Relaxed structures: Fm-3m Pt(111) on Fm-3m Co(110)

5 cells of Pt(111) on 4 of Co(110), with [1-21] along [1-10]; the film is strained by +2.8% and +0.7% in the plane and −2.1% along its normal. The learned potential PET-MAD placed the film on the substrate, for up to three pairs of terminations. DFT then relaxed up to 6 Å on each side of the interface, with the rest of the substrate held and the rest of the film rigid, and the same atoms of each slab alone.

The interface (Co40Pt30), relaxed in r2SCAN+rVV10:
70
Lattice="-4.953 0 0 -2.4765 -7.0045 0 0 0 38.4" pbc="T T F"
Co -6.191 -5.253 7.119
Co -3.715 -5.253 7.119
Co -3.715 -1.751 7.119
Co -1.238 -1.751 7.119
Co -4.953 -3.502 8.357
Co -2.477 -3.502 8.357
Co -2.477 0 8.357
Co 0 0 8.357
Co -6.191 -5.253 9.595
Co -3.715 -5.253 9.595
Co -3.715 -1.751 9.595
Co -1.238 -1.751 9.595
Co -4.953 -3.502 10.834
Co -2.477 -3.502 10.834
Co -2.477 0 10.834
Co 0 0 10.834
Co -6.191 -5.253 12.072
Co -3.715 -5.253 12.072
Co -3.715 -1.751 12.072
Co -1.238 -1.751 12.072
Co -4.953 -3.503 13.312
Co -2.476 -3.503 13.311
Co -4.952 0 13.31
Co -2.477 -0.001 13.311
Co -6.19 -5.254 14.561
Co -3.714 -5.25 14.568
Co -3.714 -1.752 14.561
Co -1.237 -1.756 14.569
Co -4.953 -3.504 15.783
Co -2.476 -3.504 15.781
Co -2.472 -0.001 15.769
Co -0.002 0 15.77
Co -6.192 -5.242 17.028
Co -3.718 -1.766 17.027
Co -3.717 -5.249 17.092
Co -1.24 -1.758 17.09
Co -2.483 -0.003 18.148
Co -0.001 -0.002 18.148
Co -4.953 -3.511 18.197
Co -2.475 -3.496 18.196
Pt -3.724 -5.543 19.901
Pt -1.243 -1.469 19.902
Pt -6.198 -4.252 20.233
Pt -3.717 -2.764 20.233
Pt -3.711 -0.008 20.275
Pt -5.384 -5.606 22.443
Pt -2.947 -4.234 22.418
Pt -5.42 -2.784 22.417
Pt -2.907 -1.411 22.446
Pt -0.504 -0.007 22.358
Pt -2.113 -5.63 24.633
Pt -4.591 -1.416 24.635
Pt -4.581 -4.221 24.653
Pt -2.107 -2.827 24.651
Pt -2.098 -0.021 24.657
Pt -3.759 -5.631 26.845
Pt -6.235 -4.231 26.845
Pt -3.759 -2.83 26.845
Pt -1.282 -1.429 26.845
Pt -3.759 -0.028 26.845
Pt -5.398 -5.629 29.044
Pt -2.921 -4.228 29.044
Pt -5.398 -2.828 29.044
Pt -2.921 -1.427 29.044
Pt -0.445 -0.026 29.044
Pt -2.085 -5.625 31.283
Pt -4.561 -4.224 31.283
Pt -2.084 -2.823 31.283
Pt -4.561 -1.423 31.283
Pt -2.084 -0.022 31.283

The strained slab of Fm-3m Pt(111) alone (Pt30), relaxed in r2SCAN+rVV10:
30
Lattice="-4.953 0 0 -2.4765 -7.0045 0 0 0 25.6" pbc="T T F"
Pt -3.779 -5.637 7.301
Pt -6.256 -4.236 7.301
Pt -3.779 -2.835 7.301
Pt -1.303 -1.435 7.301
Pt -3.779 -0.034 7.301
Pt -5.404 -5.629 9.53
Pt -2.927 -4.228 9.53
Pt -5.404 -2.827 9.53
Pt -2.927 -1.426 9.53
Pt -0.451 -0.025 9.53
Pt -2.094 -5.619 11.717
Pt -4.57 -4.218 11.717
Pt -2.094 -2.817 11.717
Pt -4.57 -1.417 11.717
Pt -2.094 -0.016 11.717
Pt -3.745 -5.619 13.899
Pt -6.222 -4.218 13.899
Pt -3.745 -2.817 13.899
Pt -1.269 -1.416 13.899
Pt -3.745 -0.015 13.899
Pt -5.384 -5.616 16.098
Pt -2.908 -4.215 16.098
Pt -5.384 -2.815 16.098
Pt -2.908 -1.414 16.098
Pt -0.431 -0.013 16.098
Pt -2.071 -5.612 18.337
Pt -4.548 -4.211 18.337
Pt -2.071 -2.811 18.337
Pt -4.548 -1.41 18.337
Pt -2.071 -0.009 18.337
